Relaxed surfaces of SrNi2Ge (P63/mmc)

Miller indices refer to the conventional cell with roughly a = 4.1 Å, c = 10.3 Å. A slab's termination, or an adsorbate's site, needn't be the most stable one. Unless it was free, the lattice is the bulk crystal's, which may come from another functional.

A (0001) slab (4 Ge, 8 Ni and 4 Sr atoms), relaxed in PBEsol:
16
Lattice="4.0732 0 0 0 7.055 0 0 0 25.7839" pbc="T T F"
Sr 2.037 1.16 8.001
Ni 0 2.328 9.922
Ni 2.037 5.902 10.033
Ge 2.037 3.531 10.302
Ge 0 7.053 10.321
Ni 0 4.695 10.512
Ni 2.037 1.188 10.74
Sr 0 2.361 12.887
Sr 2.037 5.889 12.897
Ni 0 4.716 15.044
Ni 2.037 1.168 15.272
Ge 0 0.004 15.482
Ge 2.037 3.525 15.462
Ni 0 2.375 15.751
Ni 2.037 5.856 15.861
Sr 0 4.688 17.783

A (0001) slab (2 Ge, 4 Ni and 2 Sr atoms), relaxed in PBEsol with the first 4 atoms held:
8
Lattice="4.0732 0 0 -2.0366 3.5275 0 0 0 23.5399" pbc="T T F"
Sr 2.037 1.176 10.648
Ni 0 2.352 12.892
Ge 0 0 13.244
Ni 2.037 1.176 13.596
Ni 2.037 1.176 7.845
Ge 0 0 8.027
Ni 0 2.352 8.346
Sr 0 2.352 15.697

A (10-13) slab (20 Ge, 40 Ni and 20 Sr atoms), relaxed in PBEsol:
80
Lattice="4.0732 0 0 0 29.6522 0 0 0 27.7529" pbc="T T F"
Ge 0 0.2 8.09
Sr 2.037 2.727 8.631
Ni 0 7.277 8.691
Ni 2.037 22.057 8.676
Sr 0 17.549 8.796
Ni 2.037 29.106 8.825
Ge 2.037 6.239 9.042
Sr 2.037 9.663 9.04
Ni 0 14.242 8.971
Ge 0 21.026 9.026
Sr 0 24.455 9.036
Ni 2.037 13.054 9.167
Ni 0 27.796 9.193
Ni 0 5.042 9.532
Ni 2.037 19.807 9.499
Ge 2.037 27.094 10.097
Ge 0 12.302 10.171
Ni 2.037 4.682 10.826
Ni 0 19.524 10.855
Sr 0 0.155 11.25
Ni 2.037 11.685 11.193
Sr 2.037 14.983 11.203
Ni 0 26.475 11.21
Ge 0 3.601 11.395
Ge 2.037 18.425 11.406
Ni 0 10.367 11.526
Ni 2.037 25.184 11.529
Sr 0 7.164 11.593
Sr 2.037 21.962 11.581
Ni 2.037 2.562 12
Ni 0 17.374 11.989
Ge 2.037 9.795 12.631
Ge 0 24.588 12.636
Ni 0 2.217 13.325
Ni 2.037 17.03 13.318
Ni 0 9.21 13.7
Sr 0 12.432 13.669
Ni 2.037 24 13.692
Sr 2.037 27.231 13.674
Ge 2.037 1.118 13.876
Ge 0 15.945 13.876
Sr 2.037 4.658 14.079
Ni 2.037 7.889 14.061
Sr 0 19.457 14.084
Ni 0 22.679 14.053
Ni 0 0.02 14.428
Ni 2.037 14.859 14.435
Ge 0 7.301 15.117
Ge 2.037 22.094 15.122
Ni 0 14.515 15.763
Ni 2.037 29.328 15.753
Ni 2.037 6.705 16.223
Sr 2.037 9.927 16.172
Ni 0 21.522 16.227
Sr 0 24.725 16.159
Ge 2.037 13.464 16.347
Ge 0 28.288 16.358
Sr 0 2.082 16.503
Ni 0 5.415 16.543
Sr 2.037 16.906 16.55
Ni 2.037 20.204 16.56
Ni 0 12.365 16.898
Ni 2.037 27.207 16.927
Ge 0 19.587 17.581
Ge 2.037 4.795 17.656
Ni 0 26.847 18.221
Ni 2.037 12.082 18.254
Ni 0 4.093 18.56
Ni 2.037 18.835 18.586
Sr 0 7.434 18.717
Ge 0 10.863 18.727
Sr 2.037 22.226 18.713
Ge 2.037 25.65 18.711
Ni 0 17.647 18.782
Ni 2.037 2.783 18.928
Sr 0 14.34 18.957
Ni 2.037 9.832 19.076
Ni 0 24.612 19.062
Sr 2.037 29.162 19.122
Ge 0 2.037 19.663

A (11-24) slab (14 Ge, 28 Ni and 14 Sr atoms), relaxed in PBEsol:
56
Lattice="7.055 0 0 0 13.198 0 0 0 25.4485" pbc="T T F"
Ni 5.901 0.115 7.876
Sr 2.318 3.724 7.875
Ni 1.154 6.714 7.876
Sr 4.737 10.323 7.875
Ge 3.553 0.417 8.022
Ge 3.502 7.016 8.022
Ni 1.22 0.599 8.244
Ni 5.835 7.198 8.244
Ni 4.643 5.366 9.323
Ni 2.412 11.965 9.323
Sr 5.893 2.426 9.493
Ge 7.004 5.647 9.541
Sr 1.162 9.025 9.493
Ge 0.051 12.246 9.541
Ni 2.333 5.942 9.794
Ni 4.722 12.541 9.794
Ni 1.157 4.116 10.884
Ni 5.897 10.715 10.884
Sr 2.332 1.127 11.083
Ge 3.511 4.381 11.134
Sr 4.723 7.726 11.083
Ge 3.544 10.98 11.134
Ni 5.86 4.673 11.35
Ni 1.195 11.272 11.35
Ni 4.715 2.866 12.511
Ni 2.34 9.465 12.511
Ge 0 3.141 12.724
Sr 1.19 6.441 12.724
Ge 0 9.74 12.724
Sr 5.865 13.04 12.724
Ni 2.34 3.417 12.937
Ni 4.715 10.016 12.937
Ni 1.195 1.61 14.098
Ni 5.86 8.209 14.098
Ge 3.544 1.902 14.314
Ge 3.511 8.501 14.314
Sr 4.723 5.156 14.366
Sr 2.332 11.755 14.366
Ni 5.897 2.167 14.565
Ni 1.157 8.766 14.565
Ni 4.722 0.341 15.655
Ni 2.333 6.94 15.655
Ge 0.051 0.636 15.908
Ge 7.004 7.235 15.908
Sr 1.162 3.857 15.956
Sr 5.893 10.456 15.956
Ni 2.412 0.917 16.126
Ni 4.643 7.516 16.126
Ni 5.835 5.684 17.204
Ni 1.22 12.283 17.204
Ge 3.502 5.866 17.427
Ge 3.553 12.465 17.427
Sr 4.737 2.559 17.574
Ni 1.154 6.168 17.573
Sr 2.318 9.158 17.574
Ni 5.901 12.767 17.573
